Relaxed structures from a DFT study of the etch step (*N)SiF3 + HF(g) → *NH + SiF4(g) (HF breaking the last Si-N back bond, with a neighbouring group of the surface as the proton's relay; once the site has reacted with 2 HF; the site also has a dative bond to *NH2) on β-Si3N4(0001) with 6.0 NH2 and 6.0 NH per nm²

They can include metastable forms and reference structures, such as a clean host or a free molecule. Learned potentials proposed many of the starting structures, and made any amorphous part.

A slab (H46N68Si44), relaxed in r2SCAN+rVV10 with the first 60 atoms held:
158
Lattice="13.1581 0 0 -6.5791 11.3953 0 0 0 25" pbc="T T F"
H 10.91 0.98 6
H 6.86 1.36 6
H 1.97 1.46 6
H 4.33 4.77 6
H 0.28 5.16 6
H 8.55 5.26 6
H -2.25 8.57 6
H 6.86 8.96 6
H 1.97 9.06 6
H 4.55 1.87 6.36
H -0.66 2.73 6.36
H 9.27 3 6.36
H -2.03 5.66 6.36
H 5.92 6.52 6.36
H 2.69 6.8 6.36
H 4.55 9.46 6.36
H -0.66 10.32 6.36
H -3.89 10.6 6.36
N 8.77 0 7.2
Si 10.49 0.21 7.2
Si 7.73 1.38 7.2
Si 1.52 2.21 7.2
N -0.2 2.39 7.2
N 4.61 2.43 7.2
N 8.75 2.78 7.2
N 2.19 3.8 7.2
Si 3.91 4.01 7.2
Si 1.15 5.18 7.2
Si 8.1 6.01 7.2
N -1.97 6.22 7.2
N 6.38 6.19 7.2
N 2.17 6.58 7.2
N 8.768 7.6 7.2
Si -2.67 7.81 7.2
Si 7.73 8.98 7.2
Si 1.52 9.8 7.2
N -0.2 9.99 7.2
N 4.61 10.02 7.2
N -4.41 10.38 7.2
N 4.39 0 8.65
N 10.98 1.02 8.65
N 1.97 1.37 8.65
N 6.78 1.41 8.65
Si 5.06 1.59 8.65
Si -1.15 2.42 8.65
Si 9.25 3.59 8.65
N -2.19 3.8 8.65
N 4.41 4.82 8.65
N 0.2 5.2 8.65
N 8.55 5.17 8.65
Si -1.52 5.39 8.65
Si 5.43 6.22 8.65
Si 2.67 7.38 8.65
N 4.39 7.6 8.65
N -2.17 8.62 8.65
N 1.97 8.97 8.65
N 6.78 9 8.65
Si 5.06 9.19 8.65
Si -1.15 10.02 8.65
Si -3.91 11.18 8.65
N 8.769 0.005 10.127
Si 10.489 0.203 10.103
Si 7.739 1.397 10.101
Si 1.501 2.215 10.09
N -0.223 2.39 10.104
N 4.63 2.419 10.097
N 8.761 2.799 10.1
Si 3.92 4.002 10.112
Si 1.159 5.187 10.113
Si 8.088 6.003 10.103
N -1.953 6.212 10.099
N 6.364 6.19 10.094
N 2.181 6.59 10.099
N -4.384 7.591 10.132
Si -2.663 7.796 10.103
Si 7.737 8.977 10.103
Si 1.51 9.81 10.099
N -0.214 9.985 10.095
N 4.618 10.014 10.096
N -4.39 10.366 10.091
N 2.198 3.801 10.154
N 2.031 1.339 11.449
Si 5.078 1.573 11.546
Si -3.886 11.167 11.545
N 10.975 1.004 11.557
N 6.795 1.423 11.557
Si -1.167 2.403 11.575
Si 9.253 3.605 11.563
N 4.423 4.803 11.573
N 0.225 5.217 11.579
N 8.541 5.18 11.56
Si -1.498 5.388 11.565
Si 5.424 6.217 11.556
Si 2.675 7.412 11.551
N 4.393 7.606 11.645
N -2.168 8.6 11.556
N 1.96 8.98 11.552
N 6.802 9.03 11.562
Si 5.081 9.196 11.56
Si -1.147 9.991 11.559
N -2.184 3.802 11.665
N -2.17 11.377 11.662
H 2.444 1.978 12.119
N 4.506 2.436 12.915
N 8.75 2.73 12.944
N 6.44 6.248 12.924
N -2.029 6.256 12.939
N 2.181 6.555 12.944
N -0.15 9.989 12.945
N 4.566 10.062 12.941
Si 10.466 0.235 13.028
Si 7.724 1.365 13.016
H 0.55 1.695 13.01
N -0.249 2.31 13.002
Si 8.128 6.032 13.013
Si -2.679 7.836 13.024
Si 7.726 8.991 13.033
Si 1.545 9.8 13.02
N -4.418 10.371 12.965
Si 3.96 4.053 13.065
Si 1.142 5.204 13.056
N -4.382 7.624 13.185
N 2.18 11.392 13.174
N 2.268 3.947 13.358
H 9.508 2.662 13.624
H 1.905 3.044 13.611
H -2.474 5.623 13.605
H 2.934 6.533 13.628
H 6.092 6.913 13.613
H 4.178 9.426 13.636
H -0.509 10.647 13.634
H 4.323 1.814 13.693
H -0.229 3.087 13.65
H -3.685 10.344 13.672
N 6.716 1.322 14.43
N 0.107 5.103 14.431
N 8.683 5.197 14.422
N -2.23 8.727 14.438
N 6.721 8.899 14.438
N 2.111 8.985 14.438
N 10.824 1.118 14.467
H 8.402 4.234 14.539
N 4.528 4.89 14.456
H -0.644 5.771 14.518
H 11.768 1.441 14.611
H 6.175 2.154 14.619
H 5.504 5.103 14.579
H 1.777 8.047 14.601
H -1.245 8.887 14.59
H 6.085 9.669 14.587
H 10.398 0.753 15.307
H 7.225 1.049 15.261
H 4.047 4.692 15.32
H 0.584 4.947 15.307
H 8.614 5.718 15.284
H -2.683 8.404 15.282
H 7.234 8.69 15.283
H 2.064 9.543 15.279

A slab (H46N68Si44), relaxed in r2SCAN+rVV10 with the first 60 atoms held:
158
Lattice="13.1581 0 0 -6.5791 11.3953 0 0 0 25" pbc="T T F"
H 10.91 0.98 6
H 6.86 1.36 6
H 1.97 1.46 6
H 4.33 4.77 6
H 0.28 5.16 6
H 8.55 5.26 6
H -2.25 8.57 6
H 6.86 8.96 6
H 1.97 9.06 6
H 4.55 1.87 6.36
H -0.66 2.73 6.36
H 9.27 3 6.36
H -2.03 5.66 6.36
H 5.92 6.52 6.36
H 2.69 6.8 6.36
H 4.55 9.46 6.36
H -0.66 10.32 6.36
H -3.89 10.6 6.36
N 8.77 0 7.2
Si 10.49 0.21 7.2
Si 7.73 1.38 7.2
Si 1.52 2.21 7.2
N -0.2 2.39 7.2
N 4.61 2.43 7.2
N 8.75 2.78 7.2
N 2.19 3.8 7.2
Si 3.91 4.01 7.2
Si 1.15 5.18 7.2
Si 8.1 6.01 7.2
N -1.97 6.22 7.2
N 6.38 6.19 7.2
N 2.17 6.58 7.2
N 8.768 7.6 7.2
Si -2.67 7.81 7.2
Si 7.73 8.98 7.2
Si 1.52 9.8 7.2
N -0.2 9.99 7.2
N 4.61 10.02 7.2
N -4.41 10.38 7.2
N 4.39 0 8.65
N 10.98 1.02 8.65
N 1.97 1.37 8.65
N 6.78 1.41 8.65
Si 5.06 1.59 8.65
Si -1.15 2.42 8.65
Si 9.25 3.59 8.65
N -2.19 3.8 8.65
N 4.41 4.82 8.65
N 0.2 5.2 8.65
N 8.55 5.17 8.65
Si -1.52 5.39 8.65
Si 5.43 6.22 8.65
Si 2.67 7.38 8.65
N 4.39 7.6 8.65
N -2.17 8.62 8.65
N 1.97 8.97 8.65
N 6.78 9 8.65
Si 5.06 9.19 8.65
Si -1.15 10.02 8.65
Si -3.91 11.18 8.65
N 8.769 0.008 10.132
Si 10.49 0.203 10.103
Si 7.737 1.399 10.103
Si 1.501 2.214 10.09
N -0.223 2.395 10.101
N 4.629 2.419 10.096
N 8.763 2.799 10.101
Si 3.918 4.001 10.112
Si 1.158 5.188 10.116
Si 8.087 6.001 10.104
N -1.955 6.213 10.098
N 6.363 6.189 10.095
N 2.18 6.592 10.1
N 8.774 7.589 10.133
Si -2.664 7.796 10.102
Si 7.738 8.975 10.102
Si 1.511 9.811 10.1
N -0.213 9.985 10.095
N 4.618 10.014 10.096
N -4.384 10.358 10.088
N 2.196 3.801 10.157
N 2.018 1.321 11.436
Si 5.068 1.576 11.549
Si -3.887 11.161 11.542
N 10.984 1.003 11.559
N 6.791 1.43 11.56
Si -1.159 2.406 11.57
Si 9.257 3.606 11.563
N 4.42 4.801 11.573
N 0.223 5.227 11.58
N 8.542 5.179 11.56
Si -1.498 5.391 11.564
Si 5.421 6.213 11.557
Si 2.673 7.412 11.555
N 4.392 7.604 11.647
N -2.169 8.602 11.556
N 1.964 8.986 11.553
N 6.802 9.029 11.561
Si 5.082 9.192 11.557
Si -1.147 9.992 11.559
N -2.179 3.801 11.666
N -2.171 11.375 11.664
H 2.348 1.942 12.162
N 4.487 2.436 12.915
N 8.755 2.73 12.943
N 6.44 6.245 12.924
N -2.032 6.259 12.935
N -0.148 9.994 12.945
N 4.57 10.061 12.94
Si 10.466 0.23 13.022
Si 7.722 1.37 13.016
N -0.181 2.369 12.965
Si 8.129 6.031 13.014
N 2.172 6.569 12.951
Si -2.68 7.837 13.023
Si 7.724 8.99 13.033
Si 1.546 9.803 13.021
N -4.424 10.374 12.968
Si 3.93 4.052 13.062
Si 1.127 5.217 13.066
N 8.761 0.004 13.179
H 0.329 1.529 13.195
N -4.383 7.625 13.186
H 1.802 3.049 13.423
N 2.244 3.954 13.366
H 9.508 2.68 13.628
H -2.448 5.626 13.616
H 2.929 6.533 13.631
H 6.092 6.911 13.613
H 4.175 9.427 13.634
H -0.507 10.654 13.632
H 4.26 1.809 13.677
H -0.433 2.957 13.747
H -3.69 10.345 13.674
N 6.711 1.325 14.425
N 4.496 4.905 14.445
N 0.094 5.15 14.446
N 8.68 5.197 14.425
N -2.23 8.728 14.436
N 6.719 8.893 14.438
N 2.115 8.995 14.441
N 10.842 1.101 14.474
H 8.381 4.241 14.548
H 6.135 2.14 14.59
H 5.474 5.117 14.561
H -0.613 5.861 14.556
H 1.792 8.051 14.599
H -1.245 8.893 14.585
H 6.068 9.651 14.588
H 11.797 1.305 14.716
H 10.334 0.761 15.279
H 7.209 1.073 15.268
H 4.03 4.684 15.312
H 0.583 4.965 15.31
H 8.608 5.724 15.284
H -2.68 8.407 15.282
H 7.228 8.681 15.285
H 2.058 9.551 15.283

A slab (H46N68Si44), relaxed in r2SCAN+rVV10 with the first 60 atoms held:
158
Lattice="13.1581 0 0 -6.5791 11.3953 0 0 0 25" pbc="T T F"
H 10.91 0.98 6
H 6.86 1.36 6
H 1.97 1.46 6
H 4.33 4.77 6
H 0.28 5.16 6
H 8.55 5.26 6
H -2.25 8.57 6
H 6.86 8.96 6
H 1.97 9.06 6
H 4.55 1.87 6.36
H -0.66 2.73 6.36
H 9.27 3 6.36
H -2.03 5.66 6.36
H 5.92 6.52 6.36
H 2.69 6.8 6.36
H 4.55 9.46 6.36
H -0.66 10.32 6.36
H -3.89 10.6 6.36
N 8.77 0 7.2
Si 10.49 0.21 7.2
Si 7.73 1.38 7.2
Si 1.52 2.21 7.2
N -0.2 2.39 7.2
N 4.61 2.43 7.2
N 8.75 2.78 7.2
N 2.19 3.8 7.2
Si 3.91 4.01 7.2
Si 1.15 5.18 7.2
Si 8.1 6.01 7.2
N -1.97 6.22 7.2
N 6.38 6.19 7.2
N 2.17 6.58 7.2
N 8.768 7.6 7.2
Si -2.67 7.81 7.2
Si 7.73 8.98 7.2
Si 1.52 9.8 7.2
N -0.2 9.99 7.2
N 4.61 10.02 7.2
N -4.41 10.38 7.2
N 4.39 0 8.65
N 10.98 1.02 8.65
N 1.97 1.37 8.65
N 6.78 1.41 8.65
Si 5.06 1.59 8.65
Si -1.15 2.42 8.65
Si 9.25 3.59 8.65
N -2.19 3.8 8.65
N 4.41 4.82 8.65
N 0.2 5.2 8.65
N 8.55 5.17 8.65
Si -1.52 5.39 8.65
Si 5.43 6.22 8.65
Si 2.67 7.38 8.65
N 4.39 7.6 8.65
N -2.17 8.62 8.65
N 1.97 8.97 8.65
N 6.78 9 8.65
Si 5.06 9.19 8.65
Si -1.15 10.02 8.65
Si -3.91 11.18 8.65
N 8.771 0.009 10.127
Si 10.49 0.203 10.105
Si 7.738 1.398 10.102
Si 1.506 2.212 10.087
N -0.221 2.399 10.096
N 4.636 2.422 10.096
N 8.763 2.799 10.1
Si 3.917 3.998 10.108
Si 1.158 5.184 10.113
Si 8.085 6 10.105
N -1.947 6.213 10.102
N 6.358 6.182 10.101
N 2.176 6.593 10.1
N 8.773 7.588 10.13
Si -2.664 7.795 10.103
Si 7.738 8.977 10.103
Si 1.51 9.815 10.098
N -0.214 9.984 10.095
N 4.618 10.014 10.097
N -4.385 10.364 10.091
N 2.196 3.801 10.152
N 2.051 1.339 11.432
Si 5.074 1.574 11.548
Si 2.671 7.422 11.547
N 1.964 8.991 11.55
Si -3.883 11.17 11.545
N 10.976 1.003 11.565
N 6.794 1.418 11.557
Si -1.165 2.396 11.565
Si 9.256 3.604 11.564
N 4.392 4.807 11.574
N 0.232 5.194 11.588
N 8.543 5.178 11.561
Si -1.493 5.385 11.568
Si 5.414 6.211 11.562
N 4.39 7.605 11.65
N -2.173 8.601 11.556
N 6.799 9.026 11.561
Si 5.079 9.196 11.562
Si -1.147 9.989 11.561
N -2.177 3.798 11.663
N -2.167 11.375 11.668
H 2.283 1.963 12.199
N 4.536 2.447 12.923
N 8.747 2.729 12.942
N 6.431 6.224 12.933
N -2.026 6.26 12.936
N 2.155 6.593 12.945
N -0.151 9.979 12.948
N 4.564 10.064 12.944
Si 10.456 0.235 13.033
H 0.219 1.289 12.967
Si 7.719 1.365 13.018
N -0.186 2.224 12.974
H 0.626 2.83 12.951
Si 8.125 6.026 13.016
Si -2.685 7.836 13.023
Si 7.722 8.989 13.032
Si 1.543 9.797 13.025
N -4.432 10.378 12.964
Si 3.932 4.041 13.056
Si 1.141 5.24 13.079
N -4.389 7.621 13.181
N 2.176 11.391 13.18
N 2.217 3.896 13.315
H 9.504 2.657 13.624
H -2.442 5.631 13.623
H 2.896 6.587 13.642
H 6.081 6.883 13.627
H 4.181 9.426 13.64
H -0.509 10.636 13.638
H 4.306 1.818 13.682
H -3.711 10.364 13.682
H 2.035 3.398 14.181
N 10.855 1.159 14.43
N 6.717 1.314 14.433
N 8.687 5.196 14.425
N -2.242 8.725 14.439
N 6.718 8.894 14.438
H 11.759 1.611 14.485
H 8.397 4.237 14.548
N 4.453 4.865 14.468
N 0.235 5.272 14.539
H -0.506 5.962 14.535
N 2.111 8.996 14.45
H 6.154 2.133 14.62
H 5.421 5.077 14.643
H -1.258 8.889 14.596
H 6.086 9.666 14.597
H 1.758 8.072 14.654
H -0.177 4.384 14.806
H 10.508 0.825 15.315
H 7.227 1.046 15.265
H 3.882 4.844 15.297
H 8.618 5.722 15.285
H -2.698 8.405 15.282
H 7.231 8.674 15.281
H 2.093 9.579 15.275

A slab (H46N68Si44), relaxed in r2SCAN+rVV10 with the first 60 atoms held:
158
Lattice="13.1581 0 0 -6.5791 11.3953 0 0 0 25" pbc="T T F"
H 10.91 0.98 6
H 6.86 1.36 6
H 1.97 1.46 6
H 4.33 4.77 6
H 0.28 5.16 6
H 8.55 5.26 6
H -2.25 8.57 6
H 6.86 8.96 6
H 1.97 9.06 6
H 4.55 1.87 6.36
H -0.66 2.73 6.36
H 9.27 3 6.36
H -2.03 5.66 6.36
H 5.92 6.52 6.36
H 2.69 6.8 6.36
H 4.55 9.46 6.36
H -0.66 10.32 6.36
H -3.89 10.6 6.36
N 8.77 0 7.2
Si 10.49 0.21 7.2
Si 7.73 1.38 7.2
Si 1.52 2.21 7.2
N -0.2 2.39 7.2
N 4.61 2.43 7.2
N 8.75 2.78 7.2
N 2.19 3.8 7.2
Si 3.91 4.01 7.2
Si 1.15 5.18 7.2
Si 8.1 6.01 7.2
N -1.97 6.22 7.2
N 6.38 6.19 7.2
N 2.17 6.58 7.2
N 8.768 7.6 7.2
Si -2.67 7.81 7.2
Si 7.73 8.98 7.2
Si 1.52 9.8 7.2
N -0.2 9.99 7.2
N 4.61 10.02 7.2
N -4.41 10.38 7.2
N 4.39 0 8.65
N 10.98 1.02 8.65
N 1.97 1.37 8.65
N 6.78 1.41 8.65
Si 5.06 1.59 8.65
Si -1.15 2.42 8.65
Si 9.25 3.59 8.65
N -2.19 3.8 8.65
N 4.41 4.82 8.65
N 0.2 5.2 8.65
N 8.55 5.17 8.65
Si -1.52 5.39 8.65
Si 5.43 6.22 8.65
Si 2.67 7.38 8.65
N 4.39 7.6 8.65
N -2.17 8.62 8.65
N 1.97 8.97 8.65
N 6.78 9 8.65
Si 5.06 9.19 8.65
Si -1.15 10.02 8.65
Si -3.91 11.18 8.65
N 8.769 0.005 10.128
Si 10.49 0.203 10.104
Si 7.739 1.397 10.101
Si 1.501 2.214 10.09
N -0.224 2.391 10.103
N 4.63 2.419 10.097
N 8.761 2.799 10.1
Si 3.92 4.002 10.112
Si 1.159 5.187 10.114
Si 8.088 6.002 10.103
N -1.953 6.213 10.099
N 6.364 6.19 10.094
N 2.182 6.59 10.099
N 8.775 7.59 10.132
Si -2.663 7.796 10.103
Si 7.737 8.977 10.103
Si 1.51 9.81 10.1
N -0.214 9.985 10.095
N 4.618 10.014 10.096
N -4.389 10.365 10.091
N 2.198 3.801 10.155
N 2.029 1.337 11.447
Si 5.076 1.573 11.546
Si -3.887 11.166 11.545
N 10.977 1.004 11.558
N 6.794 1.424 11.558
Si -1.166 2.404 11.576
Si 9.253 3.605 11.564
N 4.424 4.803 11.573
N 0.225 5.218 11.579
N 8.541 5.18 11.56
Si -1.498 5.388 11.564
Si 5.424 6.217 11.556
Si 2.675 7.412 11.552
N 4.393 7.606 11.646
N -2.168 8.6 11.557
N 1.96 8.981 11.552
N 6.802 9.029 11.562
Si 5.081 9.196 11.56
Si -1.147 9.991 11.559
N -2.183 3.802 11.665
N -2.17 11.377 11.662
H 2.427 1.974 12.126
N 4.501 2.436 12.915
N 8.751 2.729 12.944
N 6.44 6.247 12.925
N -2.03 6.256 12.939
N 2.18 6.556 12.945
N -0.15 9.99 12.946
N 4.566 10.062 12.941
Si 10.466 0.234 13.028
Si 7.723 1.365 13.016
N -0.248 2.323 13.002
Si 8.128 6.032 13.014
Si -2.678 7.836 13.024
Si 7.726 8.991 13.033
Si 1.544 9.8 13.02
N -4.419 10.372 12.966
H 0.523 1.675 13.052
Si 3.956 4.054 13.064
Si 1.14 5.206 13.057
N -4.382 7.624 13.185
N 2.179 11.392 13.174
N 2.265 3.949 13.358
H 9.509 2.662 13.624
H 1.895 3.041 13.583
H -2.473 5.623 13.605
H 2.934 6.53 13.628
H 6.093 6.914 13.613
H 4.177 9.426 13.635
H -0.507 10.65 13.633
H 4.307 1.811 13.688
H -0.248 3.086 13.666
H -3.687 10.345 13.673
N 6.714 1.322 14.428
N 0.106 5.108 14.433
N 8.684 5.197 14.422
N -2.23 8.727 14.438
N 6.72 8.897 14.437
N 2.111 8.986 14.438
N 10.823 1.115 14.469
H 8.402 4.234 14.54
N 4.522 4.893 14.454
H -0.643 5.779 14.521
H 11.766 1.437 14.621
H 6.164 2.15 14.611
H 5.499 5.107 14.576
H 1.781 8.046 14.599
H -1.245 8.89 14.589
H 6.081 9.665 14.586
H 10.392 0.751 15.307
H 7.221 1.055 15.262
H 4.045 4.686 15.319
H 0.585 4.952 15.308
H 8.615 5.718 15.284
H -2.682 8.404 15.282
H 7.233 8.69 15.284
H 2.064 9.542 15.28

A slab (H46N68Si44), relaxed in r2SCAN+rVV10 with the first 60 atoms held:
158
Lattice="13.1581 0 0 -6.5791 11.3953 0 0 0 25" pbc="T T F"
H 10.91 0.98 6
H 6.86 1.36 6
H 1.97 1.46 6
H 4.33 4.77 6
H 0.28 5.16 6
H 8.55 5.26 6
H -2.25 8.57 6
H 6.86 8.96 6
H 1.97 9.06 6
H 4.55 1.87 6.36
H -0.66 2.73 6.36
H 9.27 3 6.36
H -2.03 5.66 6.36
H 5.92 6.52 6.36
H 2.69 6.8 6.36
H 4.55 9.46 6.36
H -0.66 10.32 6.36
H -3.89 10.6 6.36
N 8.77 0 7.2
Si 10.49 0.21 7.2
Si 7.73 1.38 7.2
Si 1.52 2.21 7.2
N -0.2 2.39 7.2
N 4.61 2.43 7.2
N 8.75 2.78 7.2
N 2.19 3.8 7.2
Si 3.91 4.01 7.2
Si 1.15 5.18 7.2
Si 8.1 6.01 7.2
N -1.97 6.22 7.2
N 6.38 6.19 7.2
N 2.17 6.58 7.2
N 8.768 7.6 7.2
Si -2.67 7.81 7.2
Si 7.73 8.98 7.2
Si 1.52 9.8 7.2
N -0.2 9.99 7.2
N 4.61 10.02 7.2
N -4.41 10.38 7.2
N 4.39 0 8.65
N 10.98 1.02 8.65
N 1.97 1.37 8.65
N 6.78 1.41 8.65
Si 5.06 1.59 8.65
Si -1.15 2.42 8.65
Si 9.25 3.59 8.65
N -2.19 3.8 8.65
N 4.41 4.82 8.65
N 0.2 5.2 8.65
N 8.55 5.17 8.65
Si -1.52 5.39 8.65
Si 5.43 6.22 8.65
Si 2.67 7.38 8.65
N 4.39 7.6 8.65
N -2.17 8.62 8.65
N 1.97 8.97 8.65
N 6.78 9 8.65
Si 5.06 9.19 8.65
Si -1.15 10.02 8.65
Si -3.91 11.18 8.65
N 8.769 0.008 10.13
Si 10.491 0.203 10.103
Si 7.737 1.399 10.103
Si 1.501 2.214 10.089
N -0.223 2.394 10.101
N 4.629 2.418 10.096
N 8.763 2.799 10.101
Si 3.919 4.001 10.112
Si 1.158 5.188 10.116
Si 8.087 6.001 10.104
N -1.955 6.213 10.098
N 6.363 6.189 10.095
N 2.181 6.592 10.1
N 8.774 7.589 10.133
Si -2.664 7.796 10.102
Si 7.738 8.975 10.102
Si 1.511 9.811 10.1
N -0.213 9.985 10.095
N 4.618 10.014 10.096
N -4.385 10.359 10.088
N 2.196 3.801 10.156
N 2.021 1.323 11.436
Si 5.069 1.575 11.548
Si -3.887 11.161 11.542
N 10.984 1.004 11.559
N 6.791 1.429 11.559
Si -1.159 2.406 11.571
Si 9.257 3.606 11.563
N 4.421 4.801 11.573
N 0.223 5.226 11.58
N 8.543 5.18 11.56
Si -1.498 5.391 11.564
Si 5.422 6.213 11.557
Si 2.673 7.412 11.554
N 4.393 7.604 11.647
N -2.169 8.601 11.556
N 1.963 8.985 11.553
N 6.802 9.03 11.561
Si 5.081 9.193 11.558
Si -1.146 9.992 11.559
N -2.179 3.802 11.666
N -2.171 11.375 11.663
H 2.356 1.947 12.157
N 4.488 2.435 12.915
N 8.754 2.73 12.943
N 6.44 6.245 12.924
N -2.032 6.258 12.936
N -0.148 9.992 12.945
N 4.569 10.062 12.941
Si 10.466 0.231 13.023
Si 7.722 1.369 13.016
N -0.19 2.365 12.97
Si 8.129 6.031 13.013
N 2.173 6.567 12.95
Si -2.68 7.837 13.023
Si 7.724 8.99 13.033
Si 1.546 9.803 13.021
N -4.423 10.375 12.969
Si 3.934 4.051 13.063
Si 1.13 5.215 13.064
N 8.761 0.003 13.178
H 0.355 1.545 13.188
N -4.383 7.625 13.185
H 1.813 3.047 13.445
N 2.248 3.953 13.364
H 9.507 2.678 13.628
H -2.455 5.625 13.613
H 2.931 6.532 13.63
H 6.092 6.91 13.613
H 4.176 9.427 13.635
H -0.506 10.653 13.632
H 4.265 1.807 13.678
H -0.397 2.985 13.741
H -3.687 10.342 13.672
N 6.711 1.326 14.426
N 4.502 4.9 14.447
N 0.096 5.142 14.444
N 8.682 5.198 14.425
N -2.23 8.729 14.436
N 6.72 8.894 14.438
N 2.114 8.994 14.441
N 10.838 1.104 14.473
H 8.384 4.24 14.548
H -0.621 5.845 14.547
H 6.137 2.141 14.592
H 5.48 5.112 14.562
H 1.791 8.05 14.598
H -1.245 8.893 14.585
H 6.072 9.654 14.59
H 11.791 1.335 14.7
H 10.346 0.754 15.284
H 7.212 1.076 15.268
H 4.034 4.684 15.314
H 0.585 4.971 15.311
H 8.612 5.724 15.284
H -2.681 8.407 15.282
H 7.23 8.681 15.284
H 2.056 9.549 15.283
